Relaxed surfaces of InP3 (R-3m)

Miller indices refer to the conventional cell with roughly a = 7.4 Å, c = 9.9 Å. A slab's termination, or an adsorbate's site, needn't be the most stable one. Unless it was free, the lattice is the bulk crystal's, which may come from another functional.

A (0001) slab with H2O added as an adsorbate (H2In6OP18), relaxed in RPBE with the first 16 atoms held:
27
Lattice="7.5873 0 0 -3.7936 6.5708 0 0 0 22.5935" pbc="T T F"
P -1.758 3.366 5.856
P 1.758 3.366 5.856
P 0 6.41 5.856
In 0 0 6.688
P 0 2.568 6.969
P -1.57 5.287 6.969
P 1.57 5.287 6.969
In 3.794 2.19 7.204
In 0 4.381 9.285
P 2.09 1.207 9.524
P 5.497 1.207 9.524
P 3.794 4.157 9.524
P 3.794 0.223 10.569
P 2.09 3.174 10.569
P 5.497 3.174 10.569
In 0 0 10.808
In 3.795 2.191 12.861
P 0.003 1.832 13.101
P -2.206 5.657 13.101
P 2.203 5.652 13.192
In -0.012 4.374 13.606
P 1.761 1.017 14.204
P 5.839 1.043 14.237
P 3.823 4.536 14.237
O -0.593 4.038 16.076
H -0.721 3.075 16.178
H -1.491 4.409 16.178

A (0001) slab with NH3 added as an adsorbate (H3In6NP18), relaxed in RPBE with the first 16 atoms held:
28
Lattice="7.5873 0 0 -3.7936 6.5708 0 0 0 22.5935" pbc="T T F"
P -1.758 3.366 5.856
P 1.758 3.366 5.856
P 0 6.41 5.856
In 0 0 6.688
P 0 2.568 6.969
P -1.57 5.287 6.969
P 1.57 5.287 6.969
In 3.794 2.19 7.204
In 0 4.381 9.285
P 2.09 1.207 9.524
P 5.497 1.207 9.524
P 3.794 4.157 9.524
P 3.794 0.223 10.569
P 2.09 3.174 10.569
P 5.497 3.174 10.569
In 0 0 10.808
In 3.794 2.19 12.853
P 0 1.841 13.134
P -2.199 5.65 13.134
P 2.199 5.65 13.134
In 0 4.381 13.651
P 1.764 1.018 14.227
P 5.824 1.018 14.227
P 3.794 4.534 14.227
N 0 4.381 16.108
H 0 3.424 16.468
H -0.829 4.859 16.468
H 0.829 4.859 16.468
